Relaxed structures from a DFT study of As substituting for Si at the (112)[1-10] symmetric tilt grain boundary in C11b MoSi2

They can include metastable forms and reference structures, such as a clean host or a free molecule. Learned potentials proposed many of the starting structures, and made any amorphous part.

A periodic cell (1 As, 56 Mo and 111 Si atoms), relaxed in r2SCAN with the first 20 atoms held:
168
Lattice="9.056 0 0 4.528 9.0347 0 0 0 28.2001" pbc="T T T"
Mo 1.132 0.516 0
Mo 5.66 0.516 0
Mo 5.66 5.033 0
Mo 10.188 5.033 0
Si 3.396 4.014 1.13
Si 7.924 4.014 1.13
Si 7.924 8.532 1.13
Si 12.452 8.532 1.13
Si 5.66 2.734 1.343
Si 10.188 2.734 1.343
Si 5.66 7.251 1.343
Si 10.188 7.251 1.343
Si 5.66 2.734 26.857
Si 10.188 2.734 26.857
Si 5.66 7.251 26.857
Si 10.188 7.251 26.857
Si 3.396 4.014 27.07
Si 7.924 4.014 27.07
Si 7.924 8.532 27.07
Si 12.452 8.532 27.07
Mo 3.396 1.692 2.204
Mo 7.924 1.692 2.204
Mo 3.396 6.21 2.204
Mo 7.924 6.21 2.204
Si 5.66 0.56 2.747
Si 5.66 5.078 2.749
Si 10.188 5.077 2.748
Si 1.132 0.56 2.751
Si 3.396 3.957 3.558
Si 7.924 3.957 3.558
Si 7.923 8.474 3.559
Si 12.453 8.474 3.559
Mo 5.66 2.823 4.094
Mo 10.188 2.821 4.096
Mo 5.66 7.34 4.096
Mo 10.188 7.34 4.094
Si 3.396 1.703 4.746
Si 7.924 1.703 4.746
Si 3.396 6.221 4.746
Si 7.924 6.221 4.746
Si 1.132 0.554 5.428
Si 5.66 0.553 5.413
Si 5.66 5.071 5.416
Si 10.188 5.07 5.412
Mo 3.395 3.956 6.093
Mo 7.925 3.956 6.093
Mo 7.923 8.475 6.095
Mo 12.453 8.475 6.095
Si 5.66 2.837 6.705
Si 10.188 2.834 6.704
Si 5.66 7.355 6.708
Si 10.188 7.354 6.704
Si 3.395 1.685 7.4
Si 7.925 1.685 7.4
Si 3.398 6.208 7.398
Si 7.922 6.208 7.398
Mo 1.132 0.568 8.043
Mo 5.66 0.568 8.015
Mo 5.66 5.085 8.018
Mo 10.188 5.087 8.019
Si 3.398 3.971 8.691
Si 7.922 3.971 8.691
Si 7.919 8.492 8.703
Si 12.457 8.492 8.702
Si 10.188 2.795 9.331
Si 10.188 7.337 9.346
Si 5.66 2.823 9.361
Si 5.66 7.358 9.363
Mo 3.395 1.705 10.025
Mo 7.925 1.705 10.025
Mo 3.401 6.223 10.016
Mo 7.919 6.223 10.016
Si 5.66 0.552 10.534
Si 10.188 5.089 10.539
Si 5.66 5.099 10.557
Si 1.132 0.58 10.705
Si 3.402 3.967 11.343
Si 7.918 3.967 11.343
Si 7.907 8.482 11.368
Si 12.469 8.482 11.368
Mo 5.66 2.828 11.896
Mo 10.188 2.88 11.902
Mo 5.66 7.315 11.919
Mo 10.188 7.336 11.89
Si 3.421 1.732 12.697
Si 7.899 1.732 12.697
Si 3.363 6.266 12.738
Si 7.957 6.266 12.738
Si 5.66 0.5 12.954
Si 5.66 5.021 12.97
Si 10.188 5.05 12.971
Si 1.131 1.968 14.1
Mo 3.357 3.978 14.1
Mo 7.962 3.978 14.1
Mo 8.105 8.447 14.1
Mo 12.27 8.447 14.1
As 5.66 8.628 14.1
Si 5.66 0.5 15.246
Si 5.66 5.021 15.23
Si 10.188 5.051 15.229
Si 3.421 1.732 15.503
Si 7.899 1.732 15.503
Si 3.363 6.266 15.462
Si 7.957 6.267 15.462
Mo 5.66 2.828 16.303
Mo 10.188 2.88 16.298
Mo 5.66 7.315 16.28
Mo 10.188 7.336 16.309
Si 7.907 8.482 16.832
Si 12.469 8.482 16.832
Si 3.402 3.968 16.857
Si 7.918 3.967 16.857
Si 1.132 0.58 17.495
Si 5.66 5.099 17.643
Si 5.66 0.552 17.666
Si 10.188 5.089 17.661
Mo 3.395 1.705 18.174
Mo 7.925 1.705 18.174
Mo 3.401 6.223 18.184
Mo 7.919 6.223 18.184
Si 5.66 2.823 18.839
Si 5.66 7.358 18.837
Si 10.188 2.795 18.869
Si 10.188 7.337 18.854
Si 3.398 3.971 19.509
Si 7.922 3.971 19.509
Si 7.919 8.492 19.498
Si 12.457 8.492 19.498
Mo 1.132 0.568 20.157
Mo 5.66 0.568 20.185
Mo 5.66 5.085 20.182
Mo 10.188 5.087 20.181
Si 3.395 1.685 20.8
Si 7.925 1.685 20.8
Si 3.398 6.208 20.802
Si 7.922 6.208 20.802
Si 5.66 2.837 21.495
Si 10.188 2.834 21.496
Si 5.66 7.355 21.491
Si 10.188 7.354 21.496
Mo 3.395 3.956 22.107
Mo 7.925 3.956 22.107
Mo 7.923 8.475 22.105
Mo 12.453 8.475 22.105
Si 1.132 0.554 22.772
Si 5.66 0.553 22.787
Si 5.66 5.071 22.784
Si 10.188 5.07 22.788
Si 3.396 1.703 23.454
Si 7.924 1.703 23.454
Si 3.396 6.221 23.454
Si 7.924 6.221 23.454
Mo 5.66 2.823 24.106
Mo 10.188 2.821 24.104
Mo 5.66 7.34 24.104
Mo 10.188 7.34 24.106
Si 3.396 3.957 24.642
Si 7.924 3.957 24.642
Si 7.923 8.474 24.641
Si 12.453 8.474 24.641
Si 1.132 0.56 25.449
Si 5.66 0.56 25.453
Si 5.66 5.078 25.451
Si 10.188 5.077 25.452
Mo 3.396 1.692 25.996
Mo 7.924 1.692 25.996
Mo 3.396 6.21 25.996
Mo 7.924 6.21 25.996

A periodic cell (56 Mo and 112 Si atoms), relaxed in r2SCAN with the first 20 atoms held:
168
Lattice="9.056 0 0 4.528 9.0347 0 0 0 28.2001" pbc="T T T"
Mo 1.132 0.516 0
Mo 5.66 0.516 0
Mo 5.66 5.033 0
Mo 10.188 5.033 0
Si 3.396 4.014 1.13
Si 7.924 4.014 1.13
Si 7.924 8.532 1.13
Si 12.452 8.532 1.13
Si 5.66 2.734 1.343
Si 10.188 2.734 1.343
Si 5.66 7.251 1.343
Si 10.188 7.251 1.343
Si 5.66 2.734 26.857
Si 10.188 2.734 26.857
Si 5.66 7.251 26.857
Si 10.188 7.251 26.857
Si 3.396 4.014 27.07
Si 7.924 4.014 27.07
Si 7.924 8.532 27.07
Si 12.452 8.532 27.07
Mo 3.396 1.693 2.205
Mo 7.924 1.693 2.205
Mo 3.396 6.21 2.205
Mo 7.924 6.21 2.205
Si 5.66 0.559 2.749
Si 10.188 5.076 2.75
Si 1.132 0.559 2.753
Si 5.66 5.077 2.751
Si 3.396 3.956 3.56
Si 7.923 3.956 3.56
Si 7.923 8.474 3.561
Si 12.452 8.474 3.561
Mo 5.66 2.822 4.096
Mo 10.187 2.821 4.098
Mo 5.66 7.339 4.098
Mo 10.188 7.339 4.096
Si 3.395 1.702 4.749
Si 7.923 1.702 4.749
Si 3.396 6.22 4.749
Si 7.923 6.22 4.749
Si 1.131 0.552 5.431
Si 5.659 0.552 5.417
Si 5.659 5.071 5.42
Si 10.187 5.069 5.416
Mo 3.394 3.954 6.095
Mo 7.924 3.954 6.095
Mo 7.922 8.473 6.097
Mo 12.452 8.473 6.097
Si 5.659 2.836 6.709
Si 10.187 2.833 6.708
Si 5.659 7.354 6.713
Si 10.187 7.353 6.708
Si 3.394 1.684 7.405
Si 7.924 1.684 7.405
Si 3.397 6.207 7.403
Si 7.921 6.207 7.403
Mo 1.131 0.566 8.047
Mo 5.659 0.567 8.019
Mo 5.659 5.082 8.02
Mo 10.187 5.084 8.019
Si 3.396 3.97 8.696
Si 7.922 3.97 8.696
Si 7.918 8.49 8.709
Si 12.456 8.49 8.709
Si 10.187 2.793 9.339
Si 5.659 2.821 9.367
Si 10.187 7.335 9.354
Si 5.659 7.355 9.371
Mo 3.391 1.701 10.031
Mo 7.926 1.701 10.031
Mo 3.396 6.218 10.015
Mo 7.921 6.218 10.015
Si 5.659 0.55 10.539
Si 10.187 5.088 10.542
Si 5.659 5.101 10.562
Si 1.131 0.576 10.708
Si 3.401 3.965 11.347
Si 7.915 3.965 11.347
Si 7.896 8.48 11.386
Si 12.476 8.48 11.386
Mo 5.658 2.824 11.9
Mo 10.186 2.883 11.908
Mo 5.658 7.307 11.923
Mo 10.186 7.335 11.892
Si 3.41 1.726 12.706
Si 7.907 1.726 12.706
Si 3.369 6.27 12.743
Si 7.947 6.27 12.743
Si 5.658 0.497 12.958
Si 5.658 5.014 12.971
Si 10.186 5.053 12.972
Si 1.131 1.922 14.1
Mo 3.351 3.969 14.1
Mo 7.965 3.968 14.1
Mo 8.07 8.447 14.1
Mo 12.302 8.447 14.1
Si 5.658 8.587 14.1
Si 5.658 0.497 15.242
Si 5.658 5.015 15.229
Si 10.186 5.053 15.228
Si 3.41 1.726 15.494
Si 7.907 1.726 15.494
Si 3.37 6.27 15.457
Si 7.947 6.27 15.457
Mo 5.659 2.824 16.3
Mo 10.186 2.882 16.292
Mo 5.659 7.307 16.276
Mo 10.186 7.335 16.308
Si 7.896 8.48 16.814
Si 12.477 8.48 16.814
Si 3.401 3.965 16.853
Si 7.915 3.965 16.853
Si 1.131 0.576 17.492
Si 5.659 5.102 17.638
Si 5.659 0.551 17.661
Si 10.187 5.088 17.658
Mo 3.391 1.702 18.169
Mo 7.926 1.702 18.169
Mo 3.396 6.219 18.185
Mo 7.922 6.219 18.185
Si 5.659 2.822 18.833
Si 10.187 7.336 18.846
Si 5.659 7.356 18.829
Si 10.187 2.793 18.861
Si 3.396 3.971 19.504
Si 7.922 3.971 19.504
Si 7.918 8.49 19.491
Si 12.456 8.49 19.491
Mo 1.131 0.566 20.153
Mo 5.659 0.567 20.181
Mo 5.659 5.083 20.18
Mo 10.187 5.084 20.181
Si 3.394 1.684 20.795
Si 7.924 1.684 20.795
Si 3.397 6.207 20.797
Si 7.921 6.207 20.797
Si 5.659 2.836 21.491
Si 10.187 2.833 21.492
Si 5.659 7.354 21.487
Si 10.187 7.354 21.491
Mo 3.394 3.954 22.105
Mo 7.924 3.954 22.105
Mo 7.922 8.474 22.103
Mo 12.452 8.474 22.103
Si 1.131 0.553 22.769
Si 5.659 0.553 22.783
Si 5.659 5.071 22.78
Si 10.187 5.07 22.784
Si 3.395 1.702 23.451
Si 7.924 1.702 23.451
Si 3.396 6.22 23.451
Si 7.923 6.22 23.451
Mo 5.66 2.822 24.104
Mo 10.187 2.821 24.102
Mo 5.66 7.34 24.102
Mo 10.187 7.34 24.104
Si 3.396 3.957 24.64
Si 7.924 3.957 24.64
Si 7.923 8.474 24.639
Si 12.452 8.474 24.639
Si 1.132 0.56 25.447
Si 5.66 5.078 25.449
Si 5.66 0.56 25.451
Si 10.188 5.077 25.45
Mo 3.396 1.693 25.995
Mo 7.924 1.693 25.995
Mo 3.396 6.21 25.995
Mo 7.924 6.21 25.995

A periodic cell (1 As, 56 Mo and 111 Si atoms), relaxed in r2SCAN with the first 20 atoms held:
168
Lattice="9.056 0 0 4.528 9.0347 0 0 0 28.2001" pbc="T T T"
Mo 1.132 0.516 0
Mo 5.66 0.516 0
Mo 5.66 5.033 0
Mo 10.188 5.033 0
Si 3.396 4.014 1.13
Si 7.924 4.014 1.13
Si 7.924 8.532 1.13
Si 12.452 8.532 1.13
Si 5.66 2.734 1.343
Si 10.188 2.734 1.343
Si 5.66 7.251 1.343
Si 10.188 7.251 1.343
Si 5.66 2.734 26.857
Si 10.188 2.734 26.857
Si 5.66 7.251 26.857
Si 10.188 7.251 26.857
Si 3.396 4.014 27.07
Si 7.924 4.014 27.07
Si 7.924 8.532 27.07
Si 12.452 8.532 27.07
Mo 3.396 1.692 2.202
Mo 7.924 1.692 2.202
Mo 3.396 6.209 2.202
Mo 7.924 6.209 2.202
Si 1.132 0.558 2.742
Si 5.66 0.558 2.742
Si 5.66 5.075 2.742
Si 10.188 5.075 2.742
Si 3.396 3.955 3.553
Si 7.923 3.955 3.554
Si 7.923 8.472 3.554
Si 12.451 8.472 3.554
Mo 5.659 2.82 4.09
Mo 10.188 2.82 4.09
Mo 5.66 7.337 4.091
Mo 10.188 7.337 4.091
Si 3.395 1.701 4.739
Si 7.923 1.7 4.74
Si 3.395 6.218 4.739
Si 7.923 6.217 4.739
Si 1.131 0.55 5.406
Si 5.659 0.55 5.406
Si 5.66 5.066 5.406
Si 10.187 5.066 5.406
Mo 3.395 3.953 6.087
Mo 7.923 3.953 6.087
Mo 7.923 8.471 6.087
Mo 12.451 8.471 6.088
Si 5.66 2.832 6.697
Si 10.187 2.832 6.697
Si 5.659 7.349 6.697
Si 10.187 7.349 6.697
Si 3.395 1.683 7.387
Si 7.923 1.683 7.392
Si 3.395 6.201 7.39
Si 7.923 6.2 7.391
Mo 1.133 0.565 8.012
Mo 5.657 0.565 8.012
Mo 5.659 5.079 8.011
Mo 10.187 5.079 8.011
Si 3.395 3.966 8.675
Si 7.923 3.962 8.678
Si 7.923 8.484 8.675
Si 12.451 8.487 8.68
Si 5.657 7.332 9.348
Si 10.188 7.332 9.348
Si 5.661 2.815 9.351
Si 10.184 2.815 9.351
Mo 3.395 1.696 10.02
Mo 7.923 1.698 10.012
Mo 3.395 6.221 10.006
Mo 7.923 6.211 10.003
Si 1.131 0.558 10.54
Si 5.658 0.558 10.54
Si 5.665 5.079 10.539
Si 10.181 5.079 10.539
Si 3.395 4.005 11.313
Si 7.922 8.426 11.307
Si 12.45 8.467 11.339
Si 7.923 3.964 11.351
Mo 5.659 2.823 11.892
Mo 10.186 2.823 11.892
Mo 5.662 7.338 11.895
Mo 10.183 7.338 11.895
As 3.395 1.777 12.768
Si 7.923 1.799 12.763
Si 3.395 6.296 12.768
Si 7.923 6.302 12.773
Si 1.032 0.478 12.978
Si 5.757 0.478 12.978
Si 5.661 5.019 12.973
Si 10.184 5.019 12.973
Mo 3.394 4.01 14.112
Mo 7.922 4.007 14.1
Mo 7.922 8.514 14.115
Mo 12.45 8.514 14.104
Si 1.154 0.513 15.228
Si 5.634 0.513 15.228
Si 5.656 5.027 15.234
Si 10.189 5.027 15.234
Si 3.395 1.78 15.536
Si 7.923 1.782 15.458
Si 3.395 6.302 15.454
Si 7.923 6.303 15.451
Mo 5.655 2.83 16.307
Mo 10.189 2.83 16.307
Mo 5.659 7.348 16.306
Mo 10.186 7.348 16.306
Si 12.45 8.48 16.848
Si 3.394 3.972 16.863
Si 7.922 3.963 16.852
Si 7.922 8.473 16.859
Si 1.126 0.563 17.662
Si 5.663 0.563 17.662
Si 5.661 5.083 17.662
Si 10.184 5.083 17.662
Mo 3.395 1.701 18.2
Mo 7.923 1.702 18.19
Mo 3.395 6.218 18.193
Mo 7.923 6.218 18.193
Si 5.658 7.337 18.849
Si 10.187 7.337 18.849
Si 5.659 2.819 18.852
Si 10.187 2.819 18.852
Si 3.395 3.97 19.521
Si 7.923 3.969 19.518
Si 7.923 8.486 19.52
Si 12.451 8.488 19.517
Mo 1.131 0.567 20.191
Mo 5.659 0.567 20.191
Mo 5.659 5.084 20.191
Mo 10.187 5.084 20.191
Si 3.395 1.685 20.815
Si 7.923 1.686 20.809
Si 3.395 6.204 20.809
Si 7.923 6.204 20.809
Si 5.659 2.835 21.502
Si 10.187 2.835 21.502
Si 5.659 7.353 21.502
Si 10.187 7.353 21.502
Mo 3.395 3.956 22.115
Mo 7.923 3.955 22.114
Mo 7.923 8.472 22.115
Mo 12.451 8.473 22.114
Si 1.131 0.552 22.793
Si 5.66 0.552 22.793
Si 5.659 5.069 22.793
Si 10.187 5.069 22.793
Si 3.396 1.702 23.461
Si 7.923 1.702 23.46
Si 3.395 6.22 23.46
Si 7.923 6.22 23.46
Mo 5.66 2.821 24.111
Mo 10.187 2.821 24.111
Mo 5.66 7.339 24.111
Mo 10.187 7.339 24.111
Si 3.396 3.957 24.646
Si 7.924 3.957 24.646
Si 7.924 8.474 24.646
Si 12.452 8.474 24.646
Si 1.132 0.559 25.456
Si 5.66 0.559 25.456
Si 5.66 5.076 25.456
Si 10.188 5.076 25.456
Mo 3.396 1.693 26
Mo 7.924 1.693 26
Mo 3.396 6.21 26
Mo 7.924 6.21 26

A periodic cell (1 As, 56 Mo and 111 Si atoms), relaxed in r2SCAN with the first 20 atoms held:
168
Lattice="9.056 0 0 4.528 9.0347 0 0 0 28.2001" pbc="T T T"
Mo 1.132 0.516 0
Mo 5.66 0.516 0
Mo 5.66 5.033 0
Mo 10.188 5.033 0
Si 3.396 4.014 1.13
Si 7.924 4.014 1.13
Si 7.924 8.532 1.13
Si 12.452 8.532 1.13
Si 5.66 2.734 1.343
Si 10.188 2.734 1.343
Si 5.66 7.251 1.343
Si 10.188 7.251 1.343
Si 5.66 2.734 26.857
Si 10.188 2.734 26.857
Si 5.66 7.251 26.857
Si 10.188 7.251 26.857
Si 3.396 4.014 27.07
Si 7.924 4.014 27.07
Si 7.924 8.532 27.07
Si 12.452 8.532 27.07
Mo 3.396 1.692 2.203
Mo 7.924 1.692 2.203
Mo 3.396 6.21 2.202
Mo 7.924 6.209 2.203
Si 1.132 0.558 2.742
Si 5.66 0.558 2.742
Si 5.66 5.076 2.741
Si 10.188 5.076 2.741
Si 3.396 3.955 3.55
Si 7.924 3.955 3.554
Si 7.924 8.473 3.554
Si 12.452 8.473 3.554
Mo 5.66 2.821 4.091
Mo 10.188 2.821 4.091
Mo 5.66 7.338 4.092
Mo 10.188 7.338 4.092
Si 3.396 1.701 4.739
Si 7.924 1.701 4.74
Si 3.396 6.219 4.739
Si 7.924 6.219 4.739
Si 1.131 0.55 5.407
Si 5.66 0.55 5.407
Si 5.66 5.069 5.405
Si 10.187 5.069 5.405
Mo 3.395 3.954 6.081
Mo 7.923 3.955 6.089
Mo 7.923 8.472 6.088
Mo 12.451 8.472 6.088
Si 5.661 2.833 6.695
Si 10.186 2.833 6.695
Si 5.659 7.352 6.697
Si 10.187 7.352 6.697
Si 3.395 1.678 7.389
Si 7.923 1.684 7.392
Si 3.395 6.208 7.396
Si 7.923 6.204 7.389
Mo 1.131 0.566 8.014
Mo 5.659 0.566 8.014
Mo 5.659 5.082 8.013
Mo 10.188 5.082 8.013
Si 3.395 3.96 8.63
Si 7.923 3.968 8.681
Si 7.923 8.481 8.681
Si 12.451 8.486 8.685
Si 5.669 2.816 9.345
Si 10.177 2.815 9.345
Si 5.649 7.34 9.35
Si 10.197 7.34 9.35
Mo 3.395 1.699 10.007
Mo 7.923 1.701 10.017
Mo 3.395 6.221 10.003
Mo 7.923 6.225 10.005
Si 1.133 0.563 10.546
Si 5.657 0.563 10.546
Si 5.714 5.101 10.537
Si 10.132 5.101 10.537
As 3.395 3.948 11.35
Si 12.451 8.473 11.349
Si 7.923 3.953 11.358
Si 7.923 8.477 11.354
Mo 5.656 2.828 11.895
Mo 10.189 2.828 11.895
Mo 5.654 7.342 11.896
Mo 10.192 7.342 11.896
Si 3.395 1.736 12.825
Si 7.923 1.782 12.77
Si 3.395 6.336 12.811
Si 7.923 6.309 12.766
Si 1.118 0.503 12.978
Si 5.671 0.503 12.978
Si 5.693 5.03 12.986
Si 10.153 5.03 12.986
Mo 3.394 4.007 14.1
Mo 7.922 4.007 14.095
Mo 7.922 8.518 14.108
Mo 12.45 8.534 14.106
Si 1.133 0.512 15.239
Si 5.657 0.512 15.239
Si 5.652 5.028 15.242
Si 10.192 5.028 15.242
Si 3.395 1.786 15.469
Si 7.923 1.791 15.459
Si 3.395 6.306 15.461
Si 7.923 6.3 15.461
Mo 5.657 2.832 16.309
Mo 10.188 2.831 16.309
Mo 5.658 7.348 16.309
Mo 10.188 7.348 16.309
Si 3.395 3.964 16.86
Si 7.923 3.964 16.856
Si 7.923 8.48 16.857
Si 12.451 8.483 16.856
Si 1.13 0.566 17.665
Si 5.66 0.566 17.665
Si 5.66 5.083 17.666
Si 10.187 5.083 17.666
Mo 3.395 1.702 18.195
Mo 7.923 1.702 18.195
Mo 3.395 6.219 18.195
Mo 7.923 6.219 18.195
Si 5.659 2.82 18.852
Si 10.187 2.82 18.852
Si 5.659 7.338 18.852
Si 10.187 7.338 18.852
Si 3.395 3.97 19.52
Si 7.923 3.97 19.519
Si 7.923 8.487 19.519
Si 12.451 8.488 19.519
Mo 1.131 0.568 20.193
Mo 5.659 0.568 20.193
Mo 5.659 5.085 20.193
Mo 10.188 5.085 20.193
Si 3.395 1.687 20.81
Si 7.923 1.687 20.81
Si 3.395 6.205 20.81
Si 7.923 6.204 20.81
Si 5.659 2.836 21.503
Si 10.187 2.836 21.503
Si 5.66 7.353 21.503
Si 10.188 7.353 21.503
Mo 3.396 3.956 22.116
Mo 7.923 3.956 22.116
Mo 7.923 8.473 22.116
Mo 12.451 8.473 22.115
Si 1.132 0.553 22.794
Si 5.66 0.553 22.794
Si 5.66 5.07 22.794
Si 10.188 5.07 22.794
Si 3.396 1.703 23.461
Si 7.924 1.703 23.461
Si 3.396 6.22 23.461
Si 7.924 6.22 23.461
Mo 5.66 2.822 24.112
Mo 10.188 2.822 24.112
Mo 5.66 7.339 24.112
Mo 10.188 7.339 24.112
Si 3.396 3.957 24.646
Si 7.924 3.957 24.646
Si 7.924 8.474 24.646
Si 12.452 8.474 24.646
Si 1.132 0.559 25.456
Si 5.66 0.559 25.456
Si 5.66 5.077 25.456
Si 10.188 5.077 25.456
Mo 3.396 1.693 26
Mo 7.924 1.693 26
Mo 3.396 6.21 26
Mo 7.924 6.21 26

A periodic cell (1 As, 56 Mo and 111 Si atoms), relaxed in r2SCAN with the first 20 atoms held:
168
Lattice="9.056 0 0 4.528 9.0347 0 0 0 28.2001" pbc="T T T"
Mo 1.132 0.516 0
Mo 5.66 0.516 0
Mo 5.66 5.033 0
Mo 10.188 5.033 0
Si 3.396 4.014 1.13
Si 7.924 4.014 1.13
Si 7.924 8.532 1.13
Si 12.452 8.532 1.13
Si 5.66 2.734 1.343
Si 10.188 2.734 1.343
Si 5.66 7.251 1.343
Si 10.188 7.251 1.343
Si 5.66 2.734 26.857
Si 10.188 2.734 26.857
Si 5.66 7.251 26.857
Si 10.188 7.251 26.857
Si 3.396 4.014 27.07
Si 7.924 4.014 27.07
Si 7.924 8.532 27.07
Si 12.452 8.532 27.07
Mo 3.396 1.692 2.203
Mo 7.924 1.692 2.203
Mo 3.396 6.209 2.203
Mo 7.924 6.209 2.203
Si 1.132 0.558 2.74
Si 5.66 0.558 2.741
Si 5.66 5.075 2.74
Si 10.188 5.076 2.741
Si 3.396 3.956 3.554
Si 7.924 3.956 3.554
Si 7.924 8.473 3.553
Si 12.451 8.473 3.553
Mo 5.66 2.821 4.092
Mo 10.188 2.821 4.091
Mo 5.66 7.338 4.091
Mo 10.188 7.338 4.092
Si 3.396 1.702 4.739
Si 7.923 1.702 4.739
Si 3.395 6.219 4.739
Si 7.924 6.219 4.739
Si 1.131 0.552 5.401
Si 5.659 0.551 5.406
Si 5.659 5.067 5.405
Si 10.187 5.069 5.406
Mo 3.395 3.954 6.089
Mo 7.923 3.954 6.089
Mo 7.923 8.473 6.088
Mo 12.452 8.473 6.088
Si 5.659 2.831 6.694
Si 10.187 2.835 6.691
Si 5.659 7.352 6.69
Si 10.187 7.354 6.695
Si 3.394 1.685 7.392
Si 7.924 1.685 7.392
Si 3.394 6.202 7.39
Si 7.924 6.202 7.39
Mo 1.131 0.568 8.008
Mo 5.659 0.569 8.015
Mo 5.659 5.078 8.01
Mo 10.187 5.091 8.012
Si 3.401 3.972 8.684
Si 7.917 3.972 8.684
Si 7.935 8.48 8.674
Si 12.439 8.48 8.674
Si 10.187 2.873 9.326
Si 5.659 7.293 9.32
Si 5.659 2.822 9.35
Si 10.187 7.336 9.356
Mo 3.39 1.697 10.012
Mo 7.927 1.697 10.012
Mo 3.399 6.221 10.011
Mo 7.918 6.221 10.011
Si 5.659 0.57 10.545
Si 5.659 5.076 10.548
As 1.131 0.57 10.559
Si 10.187 5.092 10.553
Si 3.394 3.962 11.36
Si 7.923 3.962 11.36
Si 7.969 8.458 11.373
Si 12.405 8.458 11.373
Mo 5.658 2.828 11.891
Mo 10.186 2.832 11.894
Mo 5.659 7.341 11.897
Mo 10.187 7.34 11.902
Si 3.4 1.788 12.773
Si 7.918 1.788 12.773
Si 3.403 6.297 12.77
Si 7.915 6.297 12.77
Si 1.131 0.5 13.039
Si 5.659 0.507 12.979
Si 5.659 5.024 12.978
Si 10.187 5.024 12.983
Mo 3.395 4.007 14.1
Mo 7.921 4.007 14.1
Mo 7.923 8.523 14.097
Mo 12.448 8.523 14.097
Si 5.659 0.51 15.239
Si 5.659 5.027 15.238
Si 10.186 5.028 15.24
Si 1.13 0.514 15.274
Si 3.397 1.789 15.454
Si 7.92 1.789 15.454
Si 3.395 6.305 15.455
Si 7.923 6.305 15.455
Mo 5.659 2.83 16.307
Mo 10.187 2.832 16.312
Mo 5.659 7.346 16.311
Mo 10.187 7.349 16.307
Si 3.395 3.963 16.856
Si 7.923 3.963 16.856
Si 7.923 8.48 16.857
Si 12.451 8.479 16.857
Si 1.131 0.565 17.679
Si 5.659 0.566 17.665
Si 5.659 5.082 17.665
Si 10.187 5.084 17.665
Mo 3.395 1.701 18.195
Mo 7.923 1.701 18.196
Mo 3.395 6.219 18.195
Mo 7.923 6.219 18.195
Si 5.659 2.82 18.851
Si 10.187 2.821 18.853
Si 5.659 7.335 18.854
Si 10.187 7.338 18.851
Si 3.395 3.97 19.519
Si 7.923 3.97 19.519
Si 7.924 8.487 19.52
Si 12.451 8.487 19.52
Mo 1.131 0.567 20.196
Mo 5.659 0.567 20.193
Mo 5.659 5.084 20.193
Mo 10.187 5.085 20.193
Si 3.396 1.687 20.81
Si 7.923 1.687 20.81
Si 3.395 6.204 20.81
Si 7.923 6.204 20.81
Si 5.66 2.835 21.503
Si 10.187 2.836 21.504
Si 5.66 7.352 21.504
Si 10.188 7.353 21.503
Mo 3.396 3.956 22.116
Mo 7.923 3.956 22.116
Mo 7.923 8.473 22.116
Mo 12.451 8.473 22.116
Si 1.132 0.552 22.796
Si 5.66 0.552 22.794
Si 5.66 5.07 22.794
Si 10.188 5.07 22.794
Si 3.396 1.703 23.461
Si 7.924 1.703 23.461
Si 3.396 6.22 23.461
Si 7.924 6.22 23.461
Mo 5.66 2.821 24.112
Mo 10.188 2.822 24.113
Mo 5.66 7.339 24.113
Mo 10.188 7.339 24.113
Si 3.396 3.957 24.646
Si 7.924 3.957 24.647
Si 7.924 8.474 24.647
Si 12.452 8.474 24.647
Si 1.132 0.559 25.457
Si 5.66 0.559 25.456
Si 5.66 5.076 25.456
Si 10.188 5.077 25.456
Mo 3.396 1.693 26
Mo 7.924 1.693 26
Mo 3.396 6.21 26
Mo 7.924 6.21 26
